Relaxed point defects in ZnSeInAs (Pmn21)

Each is one defect in a periodic cell, named by the atoms that it adds and removes. Nearby atoms may have rearranged, and its site needn't be the most stable one. Unless it was free, the lattice is the bulk crystal's, which may come from another functional.

One interstitial As atom (As13In12Se12Zn12, charge +3), relaxed in r2SCAN+rVV10:
49
Lattice="0 8.3104 -5.8352 0 8.3104 5.8352 12.5062 0 0" pbc="T T T"
Se 6.259 7.373 -4.486
Se 10.421 7.37 -4.487
Se 2.079 7.387 -4.44
In 2.077 5.183 -2.968
As 8.322 11.451 -2.954
In 6.206 5.191 -2.948
In 10.468 5.199 -2.937
Zn 2.082 9.281 -2.906
Zn 6.172 9.255 -2.923
Zn 10.505 9.257 -2.926
As 8.332 5.401 -1.489
Se 8.34 9.199 -1.488
Se 0.014 9.258 -1.538
Se 4.152 9.262 -1.542
As 0.013 5.418 -1.398
As 4.151 5.418 -1.415
As 8.339 13.579 -1.421
As 0.073 13.681 -1.362
As 4.095 13.683 -1.351
In 8.331 3.142 -0.245
In 4.003 3.177 -0.156
In 0.147 3.171 -0.145
Zn 0.041 7.358 0.028
Zn 4.148 7.357 0.014
In 0.029 11.447 -0.04
In 4.132 11.444 -0.038
Zn 0.026 15.653 0.03
Zn 4.143 15.655 0.04
Zn 8.341 7.172 0.126
Zn 8.338 15.691 0.06
In 8.34 11.41 0.233
Se 2.096 7.427 1.392
Se 6.239 7.43 1.369
Se 10.441 7.433 1.367
As 6.218 3.01 1.458
As 10.44 3.008 1.46
As 2.08 11.279 1.523
As 2.082 2.971 1.564
As 6.166 11.286 1.552
As 10.508 11.29 1.562
In 2.087 5.228 2.855
In 6.094 5.318 2.907
In 10.577 5.313 2.901
Zn 2.09 9.335 2.94
Zn 6.222 9.326 2.942
Zn 10.46 9.326 2.944
Se 0.007 9.244 4.316
Se 4.169 9.241 4.321
Se 8.34 9.181 4.253

One interstitial As atom (As13In12Se12Zn12, charge -1), loosely relaxed in r2SCAN+rVV10:
49
Lattice="0 8.3104 -5.8352 0 8.3104 5.8352 12.5062 0 0" pbc="T T T"
Se 2.442 7.391 -4.518
Se 6.265 7.363 -4.403
Se 11.962 7.569 -4.148
As 9.602 7.441 -3.992
In 1.947 5.298 -2.948
Zn 1.917 9.255 -2.924
In 6.143 5.216 -2.812
In 10.176 5.215 -2.806
Zn 6.117 9.264 -2.818
Zn 10.206 9.397 -2.687
Se 4.023 9.25 -1.474
As 0.002 13.621 -1.518
As 4.152 13.665 -1.498
As 8.286 13.676 -1.471
As 12.37 5.332 -1.376
Se 12.404 9.363 -1.395
As 4.018 5.37 -1.349
Se 8.109 9.366 -1.316
As 8.157 5.265 -1.182
Zn 0.442 15.652 -0.38
In 4.093 3.114 -0.056
In 4.116 11.509 -0.059
Zn 4.383 15.608 -0.088
Zn 8.285 15.66 -0.127
In 12.426 3.117 0.001
Zn 12.432 7.326 -0.009
In 8.236 3.032 0.107
Zn 4.088 7.322 0.059
Zn 8.228 7.329 0.061
In 8.232 11.595 0.084
In 12.451 11.559 0.073
Se 2 7.393 1.391
Se 6.154 7.391 1.424
Se 10.348 7.404 1.38
As 2.026 2.891 1.482
As 6.116 2.865 1.547
As 2.073 11.4 1.515
As 10.36 2.917 1.568
As 6.137 11.387 1.557
As 10.34 11.385 1.559
In 2.07 5.119 2.803
In 6.225 5.119 2.827
In 10.379 5.179 2.844
Zn 2.081 9.392 2.829
Zn 6.196 9.376 2.872
Zn 10.366 9.363 2.859
Se 0 9.348 4.147
Se 4.144 9.253 4.248
Se 8.271 9.3 4.229

One interstitial As atom (As13In12Se12Zn12, charge -3), loosely relaxed in r2SCAN+rVV10:
49
Lattice="0 8.3104 -5.8352 0 8.3104 5.8352 12.5062 0 0" pbc="T T T"
Se 2.09 7.247 -4.503
Se 10.397 7.367 -4.468
Se 6.218 7.43 -4.429
Zn 2.26 9.379 -3.259
In 2.012 5.008 -3.022
In 6.239 5.225 -2.958
In 10.262 5.28 -2.856
Zn 10.493 9.295 -2.935
Zn 6.26 9.407 -2.916
Se 0.276 9.237 -1.927
Se 4.127 9.273 -1.639
Se 8.333 9.305 -1.556
As 12.471 5.279 -1.474
As 4.085 5.408 -1.517
As 4.342 13.64 -1.522
As 8.216 5.415 -1.3
As 12.494 13.338 -1.239
As 8.339 13.275 -0.95
Zn 0.331 7.29 -0.257
In 12.402 3.079 -0.06
Zn 3.944 7.35 -0.055
In 4.202 11.459 -0.088
In 8.239 3.157 0.046
In 4.239 3.281 -0.049
Zn 8.551 7.429 0.02
Zn 12.495 15.425 -0.009
Zn 4.158 15.483 0.005
Zn 8.286 15.5 -0.014
In 12.284 10.985 0.136
In 8.34 11.167 0.438
Se 11.021 8.45 0.613
Se 5.899 7.579 1.244
As 2.088 3.082 1.336
As 2.071 11.13 1.423
As 10.367 2.951 1.523
Se 2.046 7.277 1.484
As 6.207 3.148 1.626
As 6.087 11.22 1.692
As 10.405 11.253 1.967
As 8.887 6.934 2.298
In 6.668 5.461 2.873
In 2.08 5.066 3.029
Zn 10.311 8.921 2.956
Zn 6.043 9.214 3.036
Zn 2.059 9.264 2.966
In 10.355 5.039 3.127
Se 12.455 9.093 4.337
Se 4.043 9.239 4.467
Se 8.13 9.279 4.46

One interstitial As atom (As13In12Se12Zn12, charge +2, atomic moments summing to 0.5 μB), loosely relaxed in r2SCAN+rVV10:
49
Lattice="0 8.3104 -5.8352 0 8.3104 5.8352 12.5062 0 0" pbc="T T T"
Se 2.079 7.415 -4.441
Se 6.251 7.384 -4.443
Se 10.425 7.378 -4.445
As 8.327 11.832 -3.209
In 2.077 5.198 -2.985
In 6.244 5.17 -2.955
In 10.442 5.174 -2.944
Zn 2.082 9.309 -2.889
Zn 6.246 9.278 -2.859
Zn 10.428 9.272 -2.86
As 4.159 5.408 -1.451
Se 0.009 9.248 -1.525
Se 8.338 9.171 -1.454
Se 4.157 9.253 -1.529
As 0.013 5.416 -1.426
As 8.338 5.367 -1.449
As 8.339 13.668 -1.359
As 0.075 13.662 -1.324
As 4.088 13.665 -1.32
In 8.336 3.108 -0.225
In 0.132 3.175 -0.159
In 4.025 3.185 -0.164
Zn 0.036 7.341 0.03
Zn 4.162 7.329 0.003
In 0.012 11.417 -0.005
In 4.145 11.419 -0.005
Zn 0.01 15.658 0.041
Zn 4.157 15.656 0.049
Zn 8.34 7.231 0.069
In 8.336 11.406 0.082
Zn 8.336 15.708 0.112
Se 2.103 7.395 1.389
Se 6.238 7.404 1.379
Se 10.442 7.406 1.376
As 6.141 2.934 1.462
As 10.527 2.932 1.465
As 2.083 2.976 1.54
As 2.079 11.273 1.535
As 6.218 11.275 1.529
As 10.449 11.277 1.537
In 2.083 5.204 2.88
In 6.071 5.302 2.918
In 10.599 5.298 2.911
Zn 2.087 9.312 2.93
Zn 6.226 9.323 2.931
Zn 10.44 9.321 2.93
Se 0.002 9.234 4.302
Se 4.165 9.234 4.312
Se 8.335 9.166 4.266

One interstitial Zn atom (As12In12Se12Zn13, charge +2), relaxed in r2SCAN+rVV10:
49
Lattice="0 8.3104 -5.8352 0 8.3104 5.8352 12.5062 0 0" pbc="T T T"
Se 2.085 7.328 -4.458
Se 6.255 7.309 -4.501
Se 10.421 7.316 -4.502
In 2.086 5.123 -2.962
In 6.218 5.136 -2.956
In 10.458 5.143 -2.958
Zn 6.177 9.22 -2.973
Zn 10.491 9.222 -2.968
Zn 2.082 9.229 -2.916
Zn 8.34 11.358 -2.898
Se 0.001 9.198 -1.557
Se 4.162 9.196 -1.558
Se 8.327 9.188 -1.564
As 8.338 5.344 -1.483
As 8.341 13.537 -1.49
As 0.008 5.326 -1.41
As 4.161 5.321 -1.408
As 0.043 13.627 -1.403
As 4.135 13.624 -1.403
In 8.334 3.096 -0.192
In 0.088 3.096 -0.093
In 4.076 3.095 -0.089
In 0.017 11.399 -0.064
In 4.136 11.396 -0.064
Zn 0.025 7.284 -0.002
Zn 4.155 7.281 -0.007
Zn 0.022 15.588 0.006
Zn 4.152 15.584 0.008
Zn 8.337 15.555 0.001
Zn 8.342 7.171 0.076
In 8.327 11.394 0.14
Se 6.249 7.382 1.349
Se 2.09 7.36 1.365
Se 10.433 7.386 1.351
As 2.08 2.912 1.545
As 6.261 2.949 1.464
As 10.41 2.951 1.465
As 2.077 11.233 1.491
As 6.182 11.236 1.519
As 10.476 11.243 1.518
In 2.089 5.165 2.853
In 6.147 5.224 2.853
In 10.537 5.228 2.853
Zn 2.087 9.281 2.907
Zn 6.239 9.28 2.929
Zn 10.429 9.288 2.927
Se 8.335 9.143 4.267
Se 0.001 9.195 4.292
Se 4.167 9.194 4.298

One interstitial In atom (As12In13Se12Zn12, charge +3), relaxed in r2SCAN+rVV10:
49
Lattice="0 8.3104 -5.8352 0 8.3104 5.8352 12.5062 0 0" pbc="T T T"
Se 2.091 7.39 -4.454
Se 6.234 7.357 -4.482
Se 10.443 7.361 -4.489
In 2.09 5.193 -2.972
Zn 6.116 9.248 -2.958
Zn 10.537 9.249 -2.957
In 6.212 5.193 -2.924
In 10.47 5.195 -2.933
Zn 2.08 9.269 -2.903
In 8.33 11.409 -2.862
As 8.343 5.407 -1.471
Se 8.326 9.166 -1.505
Se 0.016 9.257 -1.537
Se 4.14 9.259 -1.534
As 0.022 5.401 -1.404
As 4.152 5.4 -1.397
As 0.074 13.677 -1.365
As 4.107 13.676 -1.371
As 8.342 13.657 -1.434
In 8.332 3.143 -0.227
In 0.158 3.157 -0.146
In 3.993 3.157 -0.14
Zn 0.044 7.347 0.01
Zn 4.142 7.348 0.011
In 0.039 11.446 -0.043
In 4.121 11.451 -0.044
Zn 4.144 15.649 0.011
Zn 0.04 15.654 0.014
Zn 8.336 15.71 0.107
Zn 8.347 7.159 0.163
In 8.332 11.47 0.264
As 6.2 3.011 1.446
As 10.466 3.015 1.45
Se 2.092 7.42 1.384
Se 6.236 7.448 1.36
Se 10.454 7.445 1.362
As 2.081 11.279 1.528
As 2.073 2.964 1.573
As 6.153 11.296 1.553
As 10.511 11.293 1.553
In 2.089 5.228 2.855
In 6.094 5.328 2.88
In 10.591 5.325 2.887
Zn 2.083 9.323 2.93
Zn 6.231 9.335 2.944
Zn 10.431 9.333 2.945
Se 4.166 9.245 4.304
Se 8.331 9.182 4.271
Se 12.503 9.243 4.301

One interstitial In atom (As12In13Se12Zn12, charge +1), relaxed in r2SCAN+rVV10:
49
Lattice="0 8.3104 -5.8352 0 8.3104 5.8352 12.5062 0 0" pbc="T T T"
Se 6.059 7.284 -4.436
Se 10.628 7.279 -4.445
Se 2.099 7.357 -4.4
In 8.342 9.25 -4.265
In 6.172 5.139 -2.906
In 10.505 5.141 -2.913
In 2.079 5.158 -2.899
Zn 2.089 9.272 -2.87
Zn 5.966 9.318 -2.87
Zn 10.705 9.298 -2.849
As 8.339 5.511 -1.523
Se 0.097 9.22 -1.408
Se 4.079 9.228 -1.406
Se 8.332 9.289 -1.407
As 0.05 13.619 -1.418
As 4.136 13.631 -1.411
As 8.343 13.595 -1.435
As 0.021 5.318 -1.341
As 4.138 5.329 -1.347
In 8.34 3.359 -0.158
Zn 8.334 15.564 -0.15
In 0.041 3.077 -0.04
In 4.115 3.095 -0.042
In 0.024 11.476 0.029
In 4.126 11.485 0.031
Zn 0.123 15.56 -0.007
Zn 4.07 15.58 -0.011
Zn 0.011 7.249 0.087
Zn 4.166 7.253 0.089
Zn 8.337 7.328 0.071
In 8.33 11.486 0.081
Se 2.086 7.348 1.429
Se 6.256 7.361 1.41
Se 10.424 7.36 1.405
As 2.08 2.89 1.531
As 6.224 3.012 1.479
As 10.449 2.995 1.501
As 6.212 11.282 1.531
As 10.446 11.278 1.534
As 2.076 11.263 1.576
In 2.096 5.11 2.861
In 6.22 5.181 2.924
In 10.465 5.182 2.923
Zn 6.201 9.312 2.905
Zn 10.461 9.307 2.907
Zn 2.081 9.281 2.951
Se 8.33 9.313 4.197
Se 0.006 9.196 4.309
Se 4.156 9.208 4.309

One interstitial In atom (As12In13Se12Zn12, charge +2, atomic moments summing to 0.7 μB), relaxed in r2SCAN+rVV10:
49
Lattice="0 8.3104 -5.8352 0 8.3104 5.8352 12.5062 0 0" pbc="T T T"
Se 2.083 7.421 -4.473
Se 6.238 7.385 -4.464
Se 10.439 7.387 -4.466
In 2.081 5.217 -3
In 6.221 5.201 -2.931
In 10.457 5.204 -2.933
Zn 2.084 9.308 -2.916
Zn 6.164 9.274 -2.93
Zn 10.508 9.275 -2.926
In 8.332 11.379 -2.851
As 8.338 5.372 -1.458
Se 0.02 9.264 -1.531
Se 4.148 9.268 -1.532
As 0.028 5.404 -1.431
As 4.139 5.404 -1.437
Se 8.334 9.101 -1.407
As 0.062 13.679 -1.364
As 4.111 13.68 -1.368
As 8.34 13.709 -1.373
In 8.331 3.132 -0.184
In 0.134 3.16 -0.154
In 4.021 3.165 -0.155
Zn 0.027 7.334 0.001
Zn 4.16 7.333 -0.007
In 0.033 11.454 -0.033
In 4.128 11.457 -0.034
Zn 0.016 15.664 0.008
Zn 4.156 15.659 0.011
Zn 8.336 15.713 0.093
Zn 8.345 7.14 0.162
In 8.334 11.472 0.222
As 6.154 3.004 1.418
As 10.511 3.007 1.421
Se 2.094 7.398 1.358
Se 6.229 7.42 1.381
Se 10.455 7.421 1.383
As 2.08 2.982 1.538
As 2.081 11.283 1.529
As 6.17 11.298 1.552
As 10.497 11.298 1.554
In 2.086 5.216 2.861
In 6.125 5.289 2.903
In 10.554 5.287 2.905
Zn 2.086 9.303 2.903
Zn 6.23 9.332 2.939
Zn 10.435 9.333 2.942
Se 0.012 9.239 4.277
Se 4.155 9.238 4.283
Se 8.334 9.205 4.267

Se in place of one In atom (As12In11Se13Zn12, charge +1), relaxed in r2SCAN+rVV10:
48
Lattice="0 8.3104 -5.8352 0 8.3104 5.8352 12.5062 0 0" pbc="T T T"
Se 2.06 7.321 -4.412
Se 10.448 7.326 -4.412
Se 6.252 7.379 -4.443
In 6.261 5.149 -2.989
Zn 2.015 9.302 -2.959
Zn 10.484 9.305 -2.957
In 2.1 5.105 -2.887
In 10.42 5.114 -2.883
Zn 6.246 9.319 -2.916
Se 4.123 9.289 -1.594
Se 8.374 9.287 -1.598
Se 12.503 9.21 -1.527
As 4.202 5.369 -1.421
As 8.314 5.361 -1.414
As 12.499 13.576 -1.357
As 4.181 13.651 -1.409
As 8.313 13.651 -1.403
As 0.008 5.367 -1.253
In 4.162 3.149 -0.077
In 8.329 3.141 -0.071
Se 12.495 3.206 0.041
Zn 4.195 7.347 -0.035
Zn 8.325 7.346 -0.038
In 4.15 11.448 -0.018
In 8.347 11.443 -0.017
In 12.5 11.389 0.025
Zn 0 15.554 0.019
Zn 4.165 15.598 0.033
Zn 8.341 15.598 0.035
Zn 0.001 7.372 0.127
Se 2.138 7.388 1.357
Se 6.259 7.418 1.362
Se 10.374 7.398 1.365
As 6.245 2.976 1.508
As 2.022 3.078 1.521
As 10.466 3.081 1.531
As 2.084 11.237 1.541
As 6.249 11.245 1.494
As 10.413 11.244 1.544
In 6.251 5.204 2.866
In 2.064 5.284 2.955
In 10.428 5.288 2.957
Zn 2.079 9.269 2.951
Zn 6.251 9.315 2.957
Zn 10.429 9.282 2.959
Se 0.003 8.984 4.181
Se 4.159 9.224 4.329
Se 8.345 9.222 4.33

As in place of one Zn atom (As13In12Se12Zn11, charge +3), loosely relaxed in r2SCAN+rVV10:
48
Lattice="0 8.3104 -5.8352 0 8.3104 5.8352 12.5062 0 0" pbc="T T T"
Se 2.086 7.395 -4.469
Se 10.418 7.388 -4.47
Se 6.248 7.37 -4.433
In 2.236 5.245 -2.966
In 10.301 5.239 -2.961
In 6.261 5.177 -2.933
Zn 2.182 9.273 -2.926
Zn 6.248 9.282 -2.887
Zn 10.28 9.272 -2.93
As 0.015 5.296 -1.461
Se 12.494 9.215 -1.511
Se 4.17 9.255 -1.501
Se 8.316 9.257 -1.488
As 0.004 13.677 -1.401
As 4.196 13.68 -1.431
As 8.301 13.682 -1.423
As 4.205 5.323 -1.342
As 8.317 5.317 -1.348
As 0.002 7.279 -0.052
In 4.189 3.075 -0.023
In 8.304 3.069 -0.03
Zn 4.255 7.318 -0.031
Zn 8.264 7.312 -0.028
In 4.193 11.479 -0.032
In 8.314 11.486 -0.015
Zn 0.003 15.639 0.012
Zn 4.189 15.601 0.018
Zn 8.3 15.606 0.022
In 12.495 3.075 0.089
In 0.006 11.558 0.098
Se 2.01 7.385 1.366
Se 6.257 7.396 1.418
Se 10.486 7.362 1.378
As 2.098 2.942 1.531
As 6.248 2.918 1.522
As 10.388 2.941 1.536
As 2.114 11.314 1.546
As 6.247 11.291 1.526
As 10.403 11.31 1.542
In 6.255 5.147 2.848
Zn 6.249 9.336 2.944
In 2.09 5.088 2.961
In 10.416 5.078 2.978
Zn 2.065 9.403 2.996
Zn 10.436 9.378 2.962
Se 4.157 9.203 4.292
Se 8.349 9.205 4.283
Se 12.501 9.27 4.319

As in place of one Zn atom (As13In12Se12Zn11, charge +2, atomic moments summing to 0.7 μB), relaxed in r2SCAN+rVV10:
48
Lattice="0 8.3104 -5.8352 0 8.3104 5.8352 12.5062 0 0" pbc="T T T"
Se 2.084 7.378 -4.468
Se 10.42 7.376 -4.473
Se 6.247 7.375 -4.431
In 2.184 5.217 -2.955
In 6.258 5.161 -2.954
In 10.335 5.215 -2.956
Zn 2.172 9.28 -2.938
Zn 6.251 9.301 -2.898
Zn 10.304 9.275 -2.943
Se 12.495 9.269 -1.6
Se 4.176 9.256 -1.514
Se 8.317 9.254 -1.503
As 0.003 5.343 -1.433
As 4.203 5.334 -1.375
As 8.313 5.332 -1.377
As 0.004 13.673 -1.41
As 4.197 13.662 -1.398
As 8.307 13.66 -1.393
In 4.185 3.109 -0.024
In 8.304 3.107 -0.029
Zn 4.257 7.315 -0.024
Zn 8.246 7.31 -0.021
As -0.001 7.352 0.018
In 0.001 11.511 0.036
In 4.185 11.463 -0.014
In 8.326 11.463 -0.004
Zn 0.002 15.639 -0.003
Zn 4.184 15.613 0.019
Zn 8.31 15.609 0.024
In 12.494 3.112 0.061
Se 10.306 7.344 1.441
Se 2.201 7.353 1.439
Se 6.252 7.383 1.423
As 6.246 2.94 1.52
As 10.388 2.949 1.525
As 2.099 2.95 1.521
As 2.093 11.296 1.535
As 6.252 11.263 1.527
As 10.421 11.291 1.54
In 6.256 5.146 2.878
In 2.107 5.101 2.954
In 10.401 5.097 2.965
Zn 6.251 9.319 2.956
Zn 10.419 9.344 2.96
Zn 2.09 9.354 2.96
Se 4.165 9.225 4.312
Se 8.341 9.22 4.311
Se 0.002 9.271 4.307

Zn in place of one Se atom (As12In12Se11Zn13, charge -2), loosely relaxed in r2SCAN+rVV10:
48
Lattice="0 8.3104 -5.8352 0 8.3104 5.8352 12.5062 0 0" pbc="T T T"
Se 6.253 7.381 -4.494
Se 10.428 7.426 -4.388
Se 2.07 7.452 -4.387
In 2.039 5.142 -3.034
In 10.475 5.118 -3.034
Zn 6.254 9.339 -2.992
In 6.263 5.221 -2.898
Zn 2.15 9.492 -2.465
Zn 10.369 9.429 -2.434
Zn 0.026 8.848 -1.675
As 4.119 5.351 -1.455
Se 4.346 9.267 -1.452
As 0.005 5.101 -1.416
As 8.403 5.342 -1.445
Se 8.16 9.257 -1.444
As 4.135 13.623 -1.403
As 8.356 13.618 -1.395
As 12.502 13.722 -1.438
In 0.011 11.215 -0.674
In 4.124 3.151 -0.05
Zn 12.494 7.076 -0.113
In 12.494 2.949 0.043
In 8.395 3.136 -0.04
Zn 4.164 7.289 0
Zn 8.343 7.278 0.017
Zn 4.08 15.592 0.014
Zn 8.418 15.59 0.016
In 4.13 11.459 0.081
In 8.367 11.451 0.076
Zn 12.503 15.596 0.065
Se 2.075 7.364 1.338
As 10.618 11.261 1.34
As 6.256 2.999 1.444
Se 6.247 7.343 1.418
Se 10.43 7.34 1.36
As 1.88 11.279 1.355
As 10.393 2.845 1.603
As 2.112 2.881 1.567
As 6.252 11.314 1.573
In 2.059 5.169 2.85
Zn 2.063 9.365 2.827
Zn 10.44 9.361 2.827
In 6.248 5.144 2.945
In 10.434 5.145 2.866
Zn 6.25 9.314 2.941
Se 0 9.153 4.269
Se 4.133 9.234 4.285
Se 8.369 9.23 4.281

Zn in place of one Se atom (As12In12Se11Zn13, charge -4), loosely relaxed in r2SCAN+rVV10:
48
Lattice="0 8.3104 -5.8352 0 8.3104 5.8352 12.5062 0 0" pbc="T T T"
Se 2.142 7.365 -4.529
Se 6.254 7.388 -4.469
Se 10.357 7.404 -4.543
In 1.96 5.243 -2.867
In 6.259 5.209 -2.907
In 10.54 5.293 -2.875
Zn 6.25 9.331 -2.854
Zn 10.519 9.424 -2.855
Zn 1.981 9.392 -2.842
Zn 12.492 8.583 -1.877
Se 4.194 9.261 -1.508
Se 8.314 9.312 -1.511
As 4.157 5.367 -1.41
As 8.354 5.403 -1.404
As 4.14 13.569 -1.418
As 8.342 13.575 -1.41
As 0.005 6.105 -1.338
As 12.493 13.304 -1.276
In 0.028 3.351 -0.551
In 0.006 10.661 -0.37
Zn 8.337 15.572 -0.058
In 4.116 3.183 0.027
In 8.399 3.207 0.03
Zn 4.164 7.313 0.021
Zn 8.342 7.361 0.019
Zn 12.504 15.388 -0.025
Zn 4.163 15.551 -0.042
In 4.065 11.423 0.098
In 8.43 11.445 0.124
Zn 12.498 7.964 0.463
As 1.954 2.947 1.378
As 10.573 2.979 1.365
Se 6.257 7.367 1.44
As 6.256 2.952 1.484
As 6.241 11.312 1.54
Se 2.201 7.352 1.553
Se 10.304 7.372 1.558
As 1.922 11.331 1.558
As 10.585 11.369 1.567
In 1.995 5.048 2.912
In 6.245 5.105 2.933
In 10.484 5.064 2.919
Zn 6.249 9.352 2.945
Zn 2.088 9.38 2.988
Zn 10.419 9.41 2.986
Se -0.001 9.01 4.317
Se 4.205 9.266 4.345
Se 8.299 9.293 4.341

Zn in place of one Se atom (As12In12Se11Zn13, charge +1, atomic moments summing to 0.5 μB), relaxed in r2SCAN+rVV10:
48
Lattice="0 8.3104 -5.8352 0 8.3104 5.8352 12.5062 0 0" pbc="T T T"
Se 2.12 7.324 -4.483
Se 6.263 7.371 -4.411
Se 10.425 7.384 -4.414
Zn 2.415 9.245 -3.068
Zn 10.067 9.358 -3.067
In 2.08 5.12 -2.959
In 6.237 5.157 -2.898
In 10.394 5.158 -2.912
Zn 6.252 9.315 -2.898
Zn 0.084 9.179 -1.678
Se 4.219 9.234 -1.466
Se 8.285 9.258 -1.456
As -0.001 5.317 -1.422
As 4.135 5.319 -1.391
As 8.325 5.338 -1.376
As 4.191 13.651 -1.4
As 8.341 13.666 -1.396
As 12.5 13.729 -1.366
In 12.424 11.416 -0.154
In 0.013 3.108 -0.029
In 4.159 3.128 0.016
In 8.324 3.127 -0.004
Zn 4.174 7.264 0.029
Zn 8.335 7.282 0.04
In 4.144 11.472 0.023
In 8.322 11.492 0.033
Zn 4.227 15.615 -0.009
Zn 8.325 15.612 0.027
Zn 0.002 15.683 0.035
Zn 0.048 7.14 0.098
Se 2.097 7.395 1.407
Se 6.251 7.38 1.407
Se 10.453 7.428 1.362
As 6.25 2.964 1.535
As 10.446 3.037 1.535
As 2.003 11.257 1.456
As 6.232 11.28 1.538
As 10.426 11.291 1.52
As 2.05 2.98 1.578
In 6.266 5.172 2.905
In 10.439 5.246 2.933
Zn 10.413 9.345 2.943
Zn 2.086 9.354 2.937
In 2.076 5.202 2.961
Zn 6.252 9.322 2.951
Se 8.344 9.236 4.331
Se 4.161 9.257 4.32
Se 12.503 9.252 4.305

Zn in place of one Se atom (As12In12Se11Zn13, charge -1, atomic moments summing to 0.5 μB), loosely relaxed in r2SCAN+rVV10:
48
Lattice="0 8.3104 -5.8352 0 8.3104 5.8352 12.5062 0 0" pbc="T T T"
Se 2.148 7.313 -4.504
Se 6.284 7.373 -4.478
Se 10.482 7.546 -4.296
In 2.017 5.037 -3.078
In 10.45 5.225 -2.957
Zn 6.316 9.325 -2.961
In 6.234 5.19 -2.909
Zn 2.29 9.167 -2.839
Zn 10.484 9.622 -2.487
Zn 0.229 8.874 -1.672
As 4.084 5.29 -1.472
Se 4.335 9.191 -1.505
Se 8.278 9.286 -1.46
As 0.023 5.202 -1.402
As 8.351 5.354 -1.421
As 4.181 13.581 -1.414
As 8.39 13.661 -1.364
As 12.486 13.7 -1.401
In 12.158 11.229 -0.531
Zn 4.195 15.572 -0.061
In 0.016 3.018 0.007
In 4.138 3.129 -0.015
In 8.362 3.138 -0.042
Zn 0.025 7.12 0.019
Zn 4.154 7.228 -0.015
Zn 8.318 7.3 0.01
In 4.064 11.387 0.014
In 8.282 11.473 0.078
Zn 8.44 15.639 0.057
Zn 12.488 15.616 0.069
Se 10.428 7.424 1.348
As 1.805 11.175 1.275
Se 2.093 7.314 1.387
Se 6.238 7.333 1.404
As 6.268 2.983 1.478
As 10.415 2.974 1.547
As 6.166 11.296 1.546
As 10.438 11.334 1.498
As 2.096 2.865 1.575
Zn 2.045 9.337 2.846
In 2.066 5.113 2.921
In 6.299 5.142 2.946
In 10.442 5.235 2.858
Zn 6.235 9.308 2.917
Zn 10.423 9.373 2.905
Se 4.132 9.242 4.271
Se 8.342 9.236 4.297
Se 12.497 9.177 4.291

Zn in place of one Se atom (As12In12Se11Zn13, charge -3, atomic moments summing to 0.5 μB), loosely relaxed in r2SCAN+rVV10:
48
Lattice="0 8.3104 -5.8352 0 8.3104 5.8352 12.5062 0 0" pbc="T T T"
Se 2.153 7.31 -4.606
Se 6.255 7.39 -4.452
Se 10.35 7.44 -4.532
Zn 2.065 9.215 -2.972
In 2 5.22 -2.928
In 6.25 5.199 -2.91
In 10.526 5.335 -2.888
Zn 10.565 9.463 -2.891
Zn 6.269 9.329 -2.838
Zn 0.029 8.626 -1.871
Se 4.181 9.243 -1.511
Se 8.355 9.323 -1.52
As 4.145 5.348 -1.407
As 8.35 5.422 -1.415
As 4.17 13.561 -1.418
As 8.342 13.601 -1.424
As 0.046 5.981 -1.344
As 12.469 13.319 -1.253
In 12.5 3.355 -0.346
In 12.327 10.69 -0.243
Zn 12.463 15.441 -0.064
Zn 4.215 15.56 -0.072
In 4.108 3.17 0.042
In 8.345 3.209 -0.023
Zn 4.17 7.297 0.023
Zn 8.353 7.375 0.02
Zn 8.319 15.574 -0.045
In 4.062 11.416 0.085
In 8.388 11.467 0.095
Zn 0.134 7.912 0.423
As 1.964 2.919 1.446
As 10.476 3.029 1.387
Se 6.266 7.377 1.427
As 6.249 2.944 1.492
Se 10.376 7.407 1.498
As 1.904 11.303 1.525
As 6.225 11.304 1.536
Se 2.235 7.322 1.597
As 10.487 11.384 1.622
In 6.256 5.115 2.905
In 10.486 5.131 2.918
Zn 6.251 9.348 2.943
In 1.999 5.03 2.98
Zn 2.096 9.385 2.985
Zn 10.411 9.391 2.986
Se 12.503 9.124 4.334
Se 4.201 9.277 4.341
Se 8.299 9.274 4.336

Zn in place of one As atom (As11In12Se12Zn13, charge +1), relaxed in r2SCAN+rVV10:
48
Lattice="0 8.3104 -5.8352 0 8.3104 5.8352 12.5062 0 0" pbc="T T T"
Se 2.096 7.248 -4.492
Se 6.26 7.379 -4.453
Se 10.376 7.387 -4.434
In 10.443 5.125 -2.956
In 2.076 5.051 -2.912
In 6.263 5.16 -2.949
Zn 2.078 9.187 -2.941
Zn 6.186 9.286 -2.877
Zn 10.412 9.308 -2.847
In 1.723 12.928 -2.367
Se 0.015 9.151 -1.553
Se 4.116 9.215 -1.486
Se 8.292 9.271 -1.546
As 4.168 5.343 -1.418
As 8.353 5.326 -1.428
As 12.501 5.349 -1.403
As 4.098 13.593 -1.416
As 8.317 13.693 -1.406
In 0.247 11.524 -0.303
Zn 8.231 7.315 -0.074
In 4.174 3.174 0.009
In 8.354 3.18 0.045
Zn 0.006 7.303 0.035
Zn 4.175 7.271 0.027
In 4.24 11.44 0.041
In 8.386 11.475 -0.029
Zn 4.222 15.56 -0.038
Zn 8.318 15.675 -0.041
In 12.494 3.248 0.096
Zn 12.482 16.073 0.319
Se 10.33 7.468 1.276
As 10.62 11.384 1.294
Se 6.231 7.374 1.413
As 2.089 2.88 1.536
As 6.247 2.936 1.534
As 2.114 11.199 1.509
As 6.332 11.255 1.533
As 10.427 3.023 1.642
Se 1.991 7.159 1.561
Zn 10.386 9.445 2.761
In 6.205 5.148 2.889
In 10.45 5.302 2.949
Zn 2.232 9.244 2.877
Zn 6.288 9.313 2.965
Zn 0.011 6.895 3.222
Se 0.011 9.264 4.248
Se 4.213 9.247 4.348
Se 8.415 9.325 4.289
